Relaxed surfaces of BaCo2Ni3O10 (Cmcm)

Miller indices refer to the conventional cell with roughly a = 13.9 Å, b = 4.8 Å, c = 12.4 Å. A slab's termination, or an adsorbate's site, needn't be the most stable one. Unless it was free, the lattice is the bulk crystal's, which may come from another functional.

A (111) slab (6 Ba, 12 Co, 18 Ni and 60 O atoms), relaxed in r2SCAN+rVV10+U with the first 34 atoms held:
96
Lattice="7.335 0 0 1.5865 13.2334 0 0 0 28.3801" pbc="T T F"
Ni 5.502 12.764 11.925
O 2.358 11.633 12.177
O 4.428 4.985 12.309
Co 6.011 5.991 12.351
O 7.61 7.028 12.381
O 2.374 0.32 12.557
Ni 8.128 12.449 12.784
O 4.961 11.345 13.011
O 7.06 4.637 13.187
Co 1.324 5.674 13.217
O 2.907 6.679 13.259
O 4.977 0.032 13.39
Ni 3.42 12.134 13.643
O 7.61 11.014 13.842
O 2.374 4.352 14.036
Ni 3.915 5.363 14.064
O 5.495 6.376 14.134
O 1.84 12.952 14.244
Ba 7.083 8.5 14.532
Co 6.011 11.824 14.49
O 2.907 10.712 14.737
O 4.977 4.034 14.858
Ni 6.542 5.048 14.923
O 0.771 6.063 14.987
O 4.428 12.618 15.108
Ba 6 1.596 15.314
Co 8.659 11.506 15.356
O 5.495 10.378 15.601
O 7.589 3.72 15.712
Ni 1.833 4.733 15.781
O 3.375 5.744 15.81
O 7.06 12.316 16.003
Ni 3.915 11.195 16.203
O 8.106 10.065 16.455
O 1.74 0.265 7.282
O 4.565 13.139 7.589
O 6.019 6.665 8.034
O 1.775 8.379 8.051
Co 7.592 7.388 8.156
Ni 0.648 0.804 8.53
O 1.316 6.159 8.93
O 6.61 12.766 8.86
Co 2.885 7.259 8.993
O 4.377 8.236 9.056
Ni 3.503 0.255 9.295
O 6.607 1.621 9.253
O 1.828 12.593 9.586
O 1.915 1.231 9.779
O 3.964 5.927 9.766
Ni 5.46 6.963 9.769
O 7.088 7.942 9.812
Ba 1.46 10.081 10.047
Co 5.995 0.165 10.223
O 4.468 12.228 10.478
O 6.569 5.6 10.592
Ni 8.121 6.602 10.655
O 2.353 7.62 10.697
O 4.384 0.917 10.797
Ba 7.678 3.163 11.014
Co 2.916 13.084 11.061
O 7.087 11.933 11.342
O 1.843 5.294 11.441
Ni 3.427 6.303 11.51
O 4.957 7.314 11.554
O 7.078 0.661 11.745
O 2.853 3.405 16.554
Co 4.419 4.418 16.626
O 6.025 5.454 16.682
O 2.383 12.007 16.821
Ni 6.544 10.882 17.043
O 3.357 9.76 17.262
O 5.48 3.053 17.391
Co 7.066 4.076 17.477
O 1.313 5.056 17.563
O 4.967 11.657 17.687
Ni 1.837 10.561 17.919
O 6.093 9.405 18.084
O 0.78 2.675 18.199
Ni 2.332 3.681 18.343
O 3.886 4.722 18.451
O 7.585 11.384 18.526
Co 4.457 10.128 18.775
Ba 5.546 6.883 18.892
O 3.426 2.347 19.013
Ni 4.929 3.315 19.112
O 6.435 4.426 19.289
Ba 4.351 0.056 19.517
Co 7.093 9.914 19.528
O 2.786 10.734 19.465
O 3.853 8.571 19.613
Ni 2.166 9.065 19.835
Ni 7.517 3.068 19.897
O 5.973 2.082 19.963
O 1.686 3.906 20.062
O 5.619 10.686 20.141
O 7.845 8.564 20.311

A (310) slab (8 Ba, 16 Co, 24 Ni and 80 O atoms), relaxed in r2SCAN+rVV10+U:
128
Lattice="10.0175 0 0 0 12.4244 0 0 0 30.053" pbc="T T F"
O 6.833 5.715 7.443
Ni 8.304 5.973 8.259
O 4.313 5.541 8.4
O 6.936 1.855 8.485
O 4.568 0.456 8.683
Co 5.846 6.249 8.854
Co 6.219 0.535 9.066
O 1.737 5.574 9.066
O 7.548 7.233 9.272
O 1.862 0.651 9.374
O 7.327 11.687 9.402
Ni 3.265 6.29 9.606
O 9.179 5.336 9.713
Ni 3.366 12.225 9.889
O 9.225 0.871 10.064
O 4.831 7.26 10.082
Ni 0.645 6.27 10.257
O 6.34 5.29 10.374
Ba 6.62 9.384 10.515
O 4.765 11.18 10.497
Ni 0.678 12.373 10.511
Ba 8.225 3.07 10.653
O 2.125 7.264 10.745
O 6.332 0.988 10.795
Co 7.928 6.261 10.865
O 2.145 11.315 10.962
O 3.671 5.262 11.104
Co 7.95 12.389 11.086
O 3.701 0.856 11.363
O 9.456 7.199 11.376
Ni 5.214 6.215 11.56
O 9.461 11.39 11.566
O 0.944 5.246 11.776
Ni 5.223 12.319 11.843
O 0.988 0.883 12.029
O 6.736 7.171 12.021
Co 2.499 6.2 12.239
O 6.763 11.407 12.265
O 8.298 5.24 12.431
Co 2.524 12.349 12.493
O 8.34 0.902 12.686
O 4.077 7.151 12.695
Ba 4.008 3.063 12.776
Ni 9.814 6.202 12.89
O 4.103 11.408 12.974
O 5.609 5.186 13.088
Ni 9.833 12.345 13.124
O 5.632 0.964 13.362
O 1.329 7.149 13.385
Ni 7.13 6.184 13.564
O 1.349 11.389 13.616
O 2.867 5.178 13.818
Ba 2.905 9.258 13.754
Ni 7.157 12.389 13.811
O 8.644 7.151 13.976
O 2.888 0.955 14.057
O 8.668 11.409 14.225
Co 4.447 6.154 14.256
O 0.199 5.198 14.45
Co 4.471 12.41 14.512
O 0.219 0.913 14.678
O 5.988 7.125 14.692
Ni 1.729 6.163 14.908
O 6.02 11.445 14.946
O 7.482 5.233 15.107
Ni 1.756 12.375 15.145
O 7.514 0.913 15.361
O 3.266 7.125 15.375
Co 9.032 6.198 15.541
O 3.286 11.41 15.603
O 4.835 5.196 15.828
Co 9.056 12.366 15.797
O 0.597 7.167 15.996
O 4.858 0.939 16.077
Ni 6.345 6.176 16.242
O 0.618 11.39 16.235
Ba 0.58 3.046 16.299
O 2.136 5.177 16.437
Ni 6.372 12.397 16.489
O 2.156 0.937 16.668
O 7.87 7.176 16.691
Ni 3.669 6.133 16.929
O 7.894 11.398 16.965
O 9.399 5.196 17.079
Ni 3.689 12.414 17.163
Ba 9.494 9.275 17.277
O 9.425 0.939 17.358
O 5.163 7.114 17.367
Co 0.961 6.137 17.56
O 5.205 11.453 17.621
O 6.739 5.195 17.788
Co 0.986 12.412 17.814
O 6.766 0.958 18.032
O 2.497 7.095 18.024
Ni 8.28 6.107 18.21
O 2.541 11.458 18.277
Ni 8.289 0.003 18.493
O 4.041 5.178 18.487
O 4.046 0.987 18.677
O 9.801 7.068 18.69
O 9.831 11.474 18.949
Co 5.552 6.177 18.967
O 1.34 5.103 19.091
Co 5.575 0.049 19.188
O 1.36 1.052 19.308
O 7.17 7.2 19.258
Ba 5.277 9.282 19.4
Ba 6.882 3.171 19.538
Ni 2.807 6.161 19.542
O 8.737 4.968 19.556
O 7.162 11.503 19.679
Ni 2.84 0.058 19.796
O 8.672 1.048 19.971
O 4.277 7.083 19.989
Ni 0.119 6.013 20.164
O 4.323 11.549 20.34
Ni 0.22 0.077 20.447
O 6.175 5.475 20.651
O 1.623 6.863 20.679
O 5.955 1.021 20.781
Co 7.284 6.747 20.987
O 1.748 11.786 20.987
Co 7.656 0.037 21.199
O 8.934 6.668 21.37
O 6.566 8.067 21.568
O 9.189 11.753 21.653
Ni 5.199 12.185 21.794
O 6.669 11.927 22.61

A (312) slab (8 Ba, 16 Co, 24 Ni and 80 O atoms), relaxed in r2SCAN+rVV10+U:
128
Lattice="10.0175 0 0 -3.0476 14.1025 0 0 0 27.6447" pbc="T T F"
O 6.291 7.848 8.003
O 8.537 0.43 8.165
O 5.565 2.326 8.159
Ni 7.036 1.274 8.3
O 3.75 6.955 8.724
O 4.132 9.444 8.762
O 2.839 14.088 8.786
Co 4.371 1.11 8.89
Co 7.764 8.084 8.856
Ni 0.974 8.978 8.886
O 2.866 2.143 8.955
O 1.014 7.207 9.119
Ba 4.298 4.397 9.154
O 2.785 9.346 9.293
Ni 5.105 7.906 9.414
O 0.169 13.837 9.375
Ni 1.723 0.848 9.491
O 0.249 1.852 9.549
O -0.677 8.903 9.573
O 8.345 6.664 9.786
Ba 6.247 11.152 9.827
Co 9.046 0.518 9.943
O -2.488 13.52 9.888
O 7.446 1.546 10.022
Co 2.619 7.52 10.04
O 5.68 6.307 10.321
O 6.735 8.606 10.268
O 4.803 13.198 10.52
Ni 6.312 0.145 10.591
Ni -0.176 7.35 10.594
O 4.792 1.201 10.657
O 2.863 5.892 10.951
O 4.122 8.13 10.962
O 2.116 12.89 11.106
Ni 7.153 6.976 11.213
Ni 0.592 13.932 11.196
O 2.116 0.904 11.263
O 0.216 5.72 11.471
O 1.382 7.924 11.493
O -0.536 12.562 11.732
O 9.404 0.599 11.837
Ba 0.528 3.05 11.825
Co 4.476 6.539 11.797
Co -2.099 13.619 11.763
O -1.341 7.612 12.049
O 7.508 5.382 12.074
O 6.732 12.238 12.261
Ni 5.219 13.322 12.336
O 6.732 0.291 12.395
Ni 1.743 6.288 12.366
O 5.999 7.227 12.643
O 4.852 4.956 12.714
O 4.083 11.934 12.844
Co -0.962 5.996 12.933
Ba 2.959 9.515 12.856
Co 2.507 12.999 12.939
O 0.964 14.06 13.012
O 2.12 4.67 13.238
O 3.278 6.883 13.232
Ni 6.359 5.654 13.528
O 1.356 11.607 13.49
Ni -0.181 12.69 13.537
O -1.708 13.722 13.602
O -0.612 4.337 13.834
O 0.612 6.609 13.81
O -1.34 11.326 14.042
Ni 3.659 5.292 14.117
Ni 7.151 12.358 14.108
O 5.614 13.442 14.155
O 6.739 4.063 14.413
O 7.897 6.276 14.407
O 6.006 10.989 14.633
Co 0.962 4.95 14.712
Co 4.462 12.049 14.706
Ba 7.058 1.431 14.788
O 2.887 13.115 14.801
O 5.166 5.99 14.93
O 4.018 3.719 15.001
Ni 8.275 4.658 15.278
O 3.285 10.655 15.25
Ni 1.751 11.726 15.309
O 0.238 12.811 15.384
O 1.341 3.334 15.596
O 2.509 5.564 15.571
Co 5.542 4.407 15.848
Ba -0.528 7.896 15.82
O 0.613 10.347 15.807
Co -0.949 11.43 15.881
O -2.512 12.486 15.913
O 8.635 3.022 16.152
O -0.216 5.226 16.173
Ni 2.865 3.97 16.432
O -2.116 10.042 16.382
Ni 6.378 11.117 16.449
O 4.854 12.158 16.539
O 5.896 2.816 16.683
O 7.154 5.054 16.694
O 5.225 9.745 16.988
Ni 0.176 3.596 17.051
Ni 3.705 10.801 17.054
O 2.167 11.851 17.125
O 4.337 4.639 17.324
O 3.283 2.34 17.377
Co 7.399 3.426 17.605
O 2.571 9.399 17.623
Co 0.972 10.428 17.701
O -0.559 11.528 17.757
Ba 0.722 13.896 17.818
O 1.672 4.282 17.859
O 0.677 2.043 18.072
O -0.249 9.094 18.095
Ni 4.913 3.039 18.23
Ni -1.723 10.098 18.153
O 6.801 11.212 18.27
O 7.233 1.6 18.352
O 9.003 3.739 18.525
Ba 5.719 6.549 18.491
O 7.151 8.803 18.69
Ni 9.043 1.968 18.759
Co 2.254 2.862 18.789
Co 5.646 9.836 18.755
O 5.886 1.502 18.883
O 6.268 3.991 18.92
O 4.131 10.96 18.859
Ni 2.981 9.672 19.344
O 4.452 8.62 19.485
O 1.48 10.516 19.48
O 3.726 3.098 19.642

A (112) slab (6 Ba, 12 Co, 18 Ni and 60 O atoms), relaxed in r2SCAN+rVV10+U with the first 34 atoms held:
96
Lattice="7.335 0 0 3.173 15.4075 0 0 0 26.9324" pbc="T T F"
O 1.862 8.964 11.574
O 8.646 6.444 11.685
O 8.668 13.983 11.924
Co 2.911 7.431 12.001
Co 4.497 15.135 12.001
O 4.428 0.864 12.072
O 4.493 8.386 12.321
O 3.96 5.934 12.421
Ni 5.502 6.898 12.729
O 3.944 13.445 12.657
Ni 7.088 14.601 12.729
O 7.06 0.326 12.848
Ba 7.587 2.932 12.883
O 6.564 5.4 13.122
O 7.081 7.851 13.077
O 6.547 12.936 13.378
Ni 8.128 6.357 13.466
Ni 9.715 14.06 13.466
O 5.547 15.184 13.555
O 2.358 7.313 13.81
O 1.84 4.862 13.855
Ba 8.67 9.781 14.049
O 9.197 12.387 14.085
Ni 3.42 5.816 14.204
Ni 5.006 13.519 14.204
O 8.15 14.676 14.275
O 4.961 6.779 14.512
O 4.428 4.328 14.612
Co 6.011 5.282 14.931
O 4.493 11.849 14.861
Co 7.597 12.986 14.931
O 3.426 14.138 15.009
O 7.61 6.27 15.248
O 7.06 3.749 15.359
O 2.325 3.704 7.737
O 3.602 11.44 7.79
O 7.145 1.642 8.209
O 6.707 2.964 8.215
Co 3.045 2.361 8.324
Co 4.644 10.421 8.523
O 5.555 8.767 8.765
O 2.378 0.846 8.942
O 6.193 11.121 8.851
Ni 5.507 1.85 9.085
Ni 7.137 9.66 9.156
Ba 1.844 5.639 9.262
O 8.714 10.481 9.305
O 8.181 8.08 9.412
O 4.949 0.215 9.718
Ni 0.836 1.432 9.78
O 3.956 2.517 9.826
Ni 2.387 9.084 9.777
O 3.947 10.052 10.132
Ba 2.748 12.586 10.087
O 3.441 7.565 10.159
O 3.435 15.082 10.43
Ni 3.416 0.824 10.541
Ni 5.003 8.531 10.538
O 6.635 1.998 10.681
O 6.02 7.03 10.933
O 6.563 9.464 10.899
O 6.081 14.569 11.175
Co 6.029 0.286 11.268
O 1.855 1.454 11.336
Co 7.61 7.977 11.253
O 7.067 11.259 15.596
Co 1.311 4.736 15.68
Co 2.892 12.428 15.665
O 6.013 13.552 15.757
O 2.359 3.249 16.034
O 2.902 5.683 16
O 2.287 10.716 16.252
Ni 3.919 4.182 16.395
Ni 5.505 11.889 16.392
O 8.659 13.039 16.503
Ba 6.174 0.127 16.846
O 4.975 2.661 16.8
O 5.481 5.148 16.773
O 4.966 10.197 17.106
Ni 6.535 3.629 17.156
Ni 8.085 11.282 17.152
O 3.972 12.498 17.214
O 8.076 4.633 17.521
O 7.543 2.232 17.627
Ba 7.078 7.074 17.67
Ni 1.785 3.053 17.776
Ni 3.415 10.863 17.848
O 6.543 11.867 17.99
O 2.729 1.592 18.081
O 3.366 3.946 18.168
Co 4.278 2.292 18.41
Co 5.876 10.353 18.609
O 2.214 9.749 18.717
O 9.112 11.071 18.724
O 5.319 1.273 19.142
O 6.597 9.009 19.195

A (111) slab (6 Ba, 12 Co, 18 Ni and 60 O atoms), relaxed in r2SCAN+rVV10+U with the first 42 atoms held:
96
Lattice="7.335 0 0 1.5865 13.2334 0 0 0 29.7137" pbc="T T F"
O 2.358 11.633 12.177
O 4.428 4.985 12.309
Co 6.011 5.991 12.351
O 7.61 7.028 12.381
O 2.374 0.32 12.557
Ni 8.128 12.449 12.784
O 4.961 11.345 13.011
O 7.06 4.637 13.187
Co 1.324 5.674 13.217
O 2.907 6.679 13.259
O 4.977 0.032 13.39
Ni 3.42 12.134 13.643
O 7.61 11.014 13.842
O 2.374 4.352 14.036
Ni 3.915 5.363 14.064
O 5.495 6.376 14.134
O 1.84 12.952 14.244
Ba 7.083 8.5 14.532
Co 6.011 11.824 14.49
O 2.907 10.712 14.737
O 4.977 4.034 14.858
Ni 6.542 5.048 14.923
O 0.771 6.063 14.987
O 4.428 12.618 15.108
Ba 6 1.596 15.314
Co 8.659 11.506 15.356
O 5.495 10.378 15.601
O 7.589 3.72 15.712
Ni 1.833 4.733 15.781
O 3.375 5.744 15.81
O 7.06 12.316 16.003
Ni 3.915 11.195 16.203
O 8.106 10.065 16.455
O 2.842 3.417 16.587
Co 4.424 4.423 16.628
O 6.024 5.459 16.658
O 2.374 11.985 16.834
Ni 6.542 10.881 17.061
O 3.375 9.776 17.288
O 5.473 3.069 17.464
Co 7.073 4.105 17.494
O 1.32 5.111 17.536
O 2.388 0.026 7.914
Ni 0.898 0.647 8.599
O 6.526 12.804 8.795
O 6.742 1.507 9.107
Ni 3.461 0.296 9.357
O 1.862 12.5 9.588
O 4.044 6.071 9.765
O 7.098 7.882 9.805
Ni 5.553 6.898 9.899
O 1.911 1.259 9.958
Co 6.019 0.123 10.149
Ba 1.248 9.972 10.282
O 4.485 12.219 10.497
O 6.639 5.573 10.564
Ni 0.814 6.689 10.691
O 4.452 0.915 10.796
O 2.305 7.67 10.762
Ba 7.592 3.107 11.028
Co 2.919 13.05 11.091
O 7.083 11.924 11.334
O 1.861 5.318 11.404
Ni 3.41 6.351 11.479
O 4.964 7.357 11.578
O 7.074 0.631 11.709
Ni 5.515 12.756 11.932
O 4.977 11.676 17.681
Ni 1.827 10.561 17.894
O 6.039 9.434 18.135
O 0.793 2.783 18.297
Ni 2.318 3.802 18.339
O 3.904 4.81 18.403
O 7.593 11.379 18.503
Ba 5.299 6.948 18.847
Co 4.452 10.203 18.805
O 1.251 9.115 18.953
O 3.385 2.492 19.163
Ni 4.961 3.488 19.188
O 6.509 4.499 19.256
O 2.861 11.024 19.399
Co 7.072 10.062 19.626
O 3.813 8.763 19.837
O 5.983 2.159 20.013
Ba 4.583 13.163 19.997
Ni 7.597 3.14 20.075
O 1.765 4.196 20.079
O 5.534 10.735 20.224
Ni 2.289 9.56 20.338
O 1.359 1.862 20.784
Co 2.854 2.889 20.862
O 4.441 3.944 20.919
O 8.162 10.202 21.062
Co 5.455 2.66 21.666
O 3.921 1.722 21.791
O 7.018 3.413 21.803

A (011) slab (10 Ba, 20 Co, 30 Ni and 100 O atoms), relaxed in r2SCAN+rVV10+U with the first 53 atoms held:
160
Lattice="13.3281 0 0 0 13.8541 0 0 0 27.0922" pbc="T T F"
Ba 4.919 0 11.722
O 7.217 1.382 11.691
O 7.223 4.131 11.719
O 7.191 6.927 11.735
O 7.223 9.723 11.719
O 7.217 12.472 11.691
O 2.36 0 12.446
O 2.347 2.796 12.413
O 2.37 5.545 12.397
O 0.259 6.927 12.424
O 2.37 8.309 12.397
O 2.347 11.058 12.413
O 0.249 1.382 12.473
O 0.273 4.131 12.457
O 0.273 9.723 12.457
O 0.249 12.472 12.473
O 8.757 0 13.136
Ba 11.029 6.927 13.148
O 8.724 2.796 13.151
O 8.731 5.545 13.179
O 8.731 8.309 13.179
O 8.724 11.058 13.151
Ni 0.873 0 13.559
Co 7.537 1.402 13.559
Ni 0.873 2.781 13.559
Ni 7.537 4.146 13.559
Co 0.873 5.525 13.559
Ni 7.537 6.927 13.559
Co 0.873 8.329 13.559
Ni 7.537 9.708 13.559
Ni 0.873 11.073 13.559
Co 7.537 12.452 13.559
O 6.344 5.545 13.94
O 6.344 8.309 13.94
O 6.318 0 13.983
O 6.35 2.796 13.968
Ba 4.046 6.927 13.97
O 6.35 11.058 13.968
O 1.497 1.382 14.646
O 1.497 12.472 14.646
O 12.714 0 14.672
O 12.728 2.796 14.706
O 1.473 4.131 14.662
O 12.704 5.545 14.722
O 1.487 6.927 14.695
O 12.704 8.309 14.722
O 1.473 9.723 14.662
O 12.728 11.058 14.706
O 7.858 1.382 15.427
O 7.851 4.131 15.4
O 7.884 6.927 15.384
O 7.851 9.723 15.4
O 7.858 12.472 15.427
O 3.427 1.958 7.59
O 3.427 11.896 7.59
O 2.214 1.396 7.847
O 2.214 12.458 7.847
O 3.926 6.236 7.897
O 3.926 7.618 7.897
O 1.866 4.18 8.045
O 1.866 9.674 8.045
O 1.579 6.927 8.084
O 10.334 0 8.598
O 10.346 2.787 8.638
O 10.355 5.548 8.58
O 10.355 8.306 8.58
O 10.346 11.067 8.638
Ba 12.539 6.927 8.722
Co 2.475 5.591 8.944
Co 2.475 8.263 8.944
Ni 2.677 0 9.023
Ni 2.519 2.816 9.037
Ni 2.519 11.039 9.037
Co 9.268 1.399 9.083
Ni 9.312 4.135 9.104
Ni 9.291 6.927 9.084
Ni 9.312 9.719 9.104
Co 9.268 12.455 9.083
O 8.064 5.551 9.43
O 8.064 8.303 9.43
O 8.043 0 9.485
O 8.082 2.814 9.481
O 8.082 11.041 9.481
Ba 5.788 6.927 9.584
O 1.16 0 10.139
O 3.24 1.394 10.132
O 3.213 4.167 10.076
O 3.213 9.687 10.076
O 3.24 12.46 10.132
O 1.113 2.811 10.24
O 1.086 5.526 10.249
O 3.129 6.927 10.157
O 1.086 8.328 10.249
O 1.113 11.043 10.24
Ba 11.953 0 10.552
O 9.586 1.38 10.885
O 9.59 4.145 10.91
O 9.618 6.927 10.893
O 9.59 9.709 10.91
O 9.586 12.474 10.885
Ni 8.4 0 11.289
Co 1.751 1.401 11.302
Ni 8.401 2.777 11.308
Ni 1.756 4.155 11.297
Co 8.403 5.524 11.303
Ni 1.721 6.927 11.3
Co 8.403 8.33 11.303
Ni 1.756 9.699 11.297
Ni 8.401 11.077 11.308
Co 1.751 12.453 11.302
Ba 10.136 0 15.246
Ni 6.665 0 15.821
Co 13.282 1.422 15.808
Ni 6.666 2.778 15.805
Ni 0.003 4.155 15.813
Co 6.665 5.526 15.813
Ni 0.02 6.927 15.785
Co 6.665 8.328 15.813
Ni 0.003 9.699 15.813
Ni 6.666 11.076 15.805
Co 13.282 12.432 15.808
O 5.47 1.379 16.209
O 5.475 4.147 16.193
O 5.444 6.927 16.197
O 5.475 9.707 16.193
O 5.47 12.475 16.209
Ba 3.091 0 16.479
O 0.641 5.552 16.893
O 0.641 8.302 16.893
O 0.434 0 16.988
O 11.694 1.575 16.979
O 0.405 2.846 16.992
O 11.863 6.927 16.97
O 0.405 11.008 16.992
O 11.694 12.279 16.979
O 6.982 0 17.642
O 6.954 2.809 17.645
Ba 9.19 6.927 17.647
O 6.954 11.045 17.645
Ni 12.151 0 17.723
Ni 12.07 3.163 17.683
O 7.006 5.551 17.703
O 7.006 8.303 17.703
Ni 12.07 10.691 17.683
Co 5.75 1.398 18.014
Ni 5.727 4.136 18.007
Co 12.524 5.583 18.047
Co 12.524 8.272 18.047
Ni 5.727 9.718 18.007
Co 5.75 12.456 18.014
Ni 5.769 6.927 18.059
Ba 2.566 6.927 18.281
O 4.668 0 18.482
O 4.671 2.794 18.452
O 4.68 5.546 18.543
O 4.68 8.308 18.543
O 4.671 11.06 18.452
O 11.318 4.474 18.621
O 11.318 9.38 18.621
O 13.273 6.927 18.99

A (114) slab (8 Ba, 16 Co, 24 Ni and 80 O atoms), relaxed in r2SCAN+rVV10+U:
128
Lattice="7.335 0 0 -0.9891 22.0562 0 0 0 25.7518" pbc="T T F"
O 4.436 13.737 7.64
O 5.465 2.451 8.042
O 0.835 16.323 7.999
O -0.223 12.985 8.071
O 6.533 4.676 8.27
Co 0.296 14.799 8.347
O 0.798 1.454 8.433
O 2.366 12.098 8.496
Ni 2.957 13.816 8.518
Ni 7.14 3.036 8.638
Ba 4.369 7.896 8.645
Co 4.955 4.068 8.735
O 3.953 5.469 8.743
O 3.443 0.698 8.963
O 5.034 11.362 8.989
Ni 5.54 13.187 9.011
Ni 2.35 2.177 9.14
O 1.41 3.684 9.097
O 6.145 14.93 9.28
O 0.337 10.563 9.504
Ni 0.836 12.366 9.493
O 1.429 14.138 9.529
O 5.011 21.994 9.465
Ni 4.979 1.477 9.621
O 3.89 2.984 9.843
Ba -0.612 17.543 9.798
O 2.95 9.754 10.009
Co 3.451 11.599 9.971
O 3.981 13.418 10.022
O 0.313 21.162 9.992
Co 0.262 0.674 10.087
O 6.598 2.266 10.238
O 5.554 9.011 10.55
Co 6.085 10.851 10.467
O 6.612 12.638 10.471
O 2.966 20.423 10.493
Co 1.91 21.961 10.597
O 1.852 1.488 10.742
Ba 2.616 4.924 10.948
O 1.863 11.854 10.944
Ni 1.353 10.089 10.976
O 5.575 19.683 10.96
O 0.822 8.288 11.087
Ni 4.507 21.223 11.099
O 4.494 0.703 11.233
Ni 3.979 9.355 11.515
O 4.498 11.132 11.485
O 0.847 18.928 11.479
O 3.448 7.553 11.58
Ni -0.199 20.467 11.624
O 6.083 21.999 11.755
Ni 6.614 8.606 12.046
O -0.179 10.375 11.951
O 3.433 18.157 11.983
Ni 2.431 19.698 12.127
O 6.078 6.817 12.195
O 1.366 21.245 12.272
Ba 5.128 13.72 12.352
O 2.423 9.689 12.466
O 6.085 17.362 12.46
Co 1.855 7.905 12.609
Co 5.026 18.938 12.612
O 3.974 20.493 12.739
O 1.296 6.112 12.773
O 5.05 8.946 12.978
O 1.383 16.621 13.013
Co 4.491 7.152 13.143
Co 0.331 18.175 13.139
O 3.922 5.369 13.286
O -0.728 19.751 13.292
Ba 1.218 1.337 13.4
O 3.991 15.869 13.48
O 0.268 8.24 13.556
Ni 2.926 17.416 13.625
Ni -0.268 6.452 13.706
O 6.525 4.683 13.801
O 1.924 18.956 13.768
O 6.609 15.114 13.997
Ni 5.556 16.647 14.128
Ni 2.367 5.703 14.237
O 2.897 7.504 14.172
O 1.848 3.925 14.267
O 4.509 18.185 14.273
O 1.852 14.355 14.519
O 5.524 6.77 14.664
Ni 0.85 15.891 14.653
O 4.482 3.204 14.808
Ni 4.993 4.969 14.776
Ba 3.73 10.133 14.804
O -0.219 17.431 14.792
O 4.494 13.57 15.009
O 0.792 6.046 15.202
Co 3.447 15.152 15.155
O 7.068 2.42 15.281
Co 0.261 4.206 15.284
O 2.391 16.691 15.258
O -0.252 12.791 15.514
O 2.364 1.64 15.73
O 3.396 5.304 15.743
Co 6.084 14.384 15.665
Co 2.895 3.459 15.781
O 5.044 15.952 15.76
O 2.456 12.074 15.909
Ba 5.969 19.571 15.954
Ni 1.367 13.58 16.131
O 4.917 0.919 16.222
O 6.009 4.495 16.247
Ni 5.51 2.692 16.258
O 0.345 15.119 16.287
O 0.201 0.127 16.472
Ni 3.996 12.88 16.611
Ni 0.806 1.87 16.74
O 4.936 11.374 16.655
O 1.312 3.695 16.763
O 2.903 14.359 16.789
O 2.393 9.589 17.008
Co 1.391 10.99 17.016
Ba 1.977 7.161 17.106
Ni 6.541 12.022 17.114
Ni 3.389 1.241 17.233
O 3.979 2.96 17.255
O 5.548 13.603 17.319
Co 6.05 0.258 17.405
O -0.187 10.381 17.482
O 6.569 2.072 17.681
O 0.88 12.606 17.71
O 4.522 20.79 17.753
O 1.91 1.321 18.111

A (311) slab (8 Ba, 16 Co, 24 Ni and 80 O atoms), relaxed in r2SCAN+rVV10+U with the first 55 atoms held:
128
Lattice="10.0175 0 0 3.485 12.8645 0 0 0 29.8955" pbc="T T F"
O 10.984 6.317 12.236
Ni 5.227 7.297 12.283
O 9.489 8.277 12.33
O 5.615 1.839 12.415
Ni 7.151 0.777 12.612
Ba 4.038 4.002 12.577
O 12.154 12.608 12.764
O 8.318 6.135 12.915
Co 2.515 7.127 12.916
O 6.752 8.121 12.975
O 2.881 1.665 13.096
Co 4.454 0.602 13.261
O 9.489 12.425 13.444
O 5.615 5.956 13.52
Ni 9.837 6.953 13.564
O 4.089 7.964 13.59
O 10.236 1.492 13.708
Ni 1.742 0.433 13.894
O 6.752 12.238 14.08
O 2.881 5.765 14.197
Ni 7.151 6.776 14.223
O 7.499 1.304 14.344
O 11.372 7.774 14.267
Co 9.048 0.263 14.526
O 4.089 12.065 14.691
O 10.236 5.609 14.813
Co 4.454 6.602 14.872
O 8.669 7.595 14.872
O 4.833 1.122 15.023
Ni 6.352 0.088 15.175
Ba 2.932 9.727 15.21
O 11.372 11.89 15.373
O 7.499 5.452 15.457
Ni 1.742 6.432 15.505
O 2.13 0.974 15.636
O 6.004 7.412 15.552
Ba 10.57 3.137 15.799
Ni 7.151 12.776 15.834
O 8.669 11.743 15.986
O 4.833 5.27 16.137
Co 9.048 6.262 16.137
O 3.267 7.256 16.196
O 9.413 0.8 16.318
Co 4.454 12.602 16.483
O 2.13 5.091 16.742
O 6.004 11.56 16.666
Ni 6.352 6.088 16.786
O 10.622 7.099 16.812
O 6.751 0.627 16.929
Ni 11.76 12.432 17.116
O 3.267 11.372 17.302
O 9.413 4.9 17.419
Ni 3.666 5.911 17.445
O 7.887 6.909 17.489
O 4.014 0.439 17.566
O 4.478 2.521 7.718
Co 5.93 1.53 8.145
O 7.448 0.645 8.334
O 1.769 2.617 8.471
O 7.249 7.221 8.47
Ni 3.278 1.682 8.744
O 4.745 0.529 9.022
O 4.461 7.087 9.072
Ni 8.651 8.103 9.146
O 9.132 2.59 9.177
Ni 0.629 1.637 9.41
Ba 7.76 4.714 9.481
O 2.086 0.501 9.574
O 6.334 2.385 9.707
O 11.838 6.984 9.706
Co 5.981 7.799 9.689
O 10.126 8.96 9.723
Co 7.946 1.389 9.951
O 9.488 0.356 10.231
O 9.135 6.753 10.338
Ni 3.322 7.647 10.326
O 7.476 8.801 10.359
Ba 11.556 10.907 10.423
O 3.687 2.279 10.456
Ni 5.204 1.211 10.675
O 6.732 0.189 10.893
Ni 10.652 7.636 10.945
O 6.372 6.589 10.996
O 4.833 8.608 10.984
O 0.973 2.138 11.124
Co 2.502 1.085 11.311
O 4.07 0.038 11.509
O 3.71 6.444 11.633
O 12.158 8.492 11.602
Co 7.94 7.453 11.656
O 8.311 1.975 11.755
Ni 9.834 0.946 11.949
Ba 6.528 10.562 12.047
O 4.828 12.725 12.163
Co 9.046 12.26 17.737
O 10.622 11.202 17.926
O 6.743 4.795 18.058
Co 10.992 5.725 18.087
O 5.177 6.736 18.079
O 1.345 0.246 18.257
Ni 6.314 12.067 18.443
O 7.885 11.012 18.6
O 4.04 4.619 18.716
Ni 8.273 5.567 18.722
O 2.497 6.571 18.733
Ba 9.49 8.832 18.668
O 8.65 0.113 18.859
Ba 6.76 2.362 18.94
Ni 3.649 11.833 19.003
O 5.121 10.894 19.168
O 1.384 4.386 19.35
O 9.827 6.357 19.421
Co 5.528 5.474 19.469
O 9.477 12.816 19.532
Co 11.013 11.679 19.652
O 8.664 4.196 19.947
O 12.512 10.759 19.857
Ni 2.872 5.336 20.002
O 7.172 6.256 20.063
Ni 8.297 11.672 20.238
O 6.785 12.507 20.174
O 9.757 10.631 20.524
O 6.074 4.141 20.627
Ni 10.252 5.068 20.644
O 4.339 6.127 20.611
Co 7.606 4.936 21.207
O 1.718 5.771 21.29
O 9.094 5.5 21.953
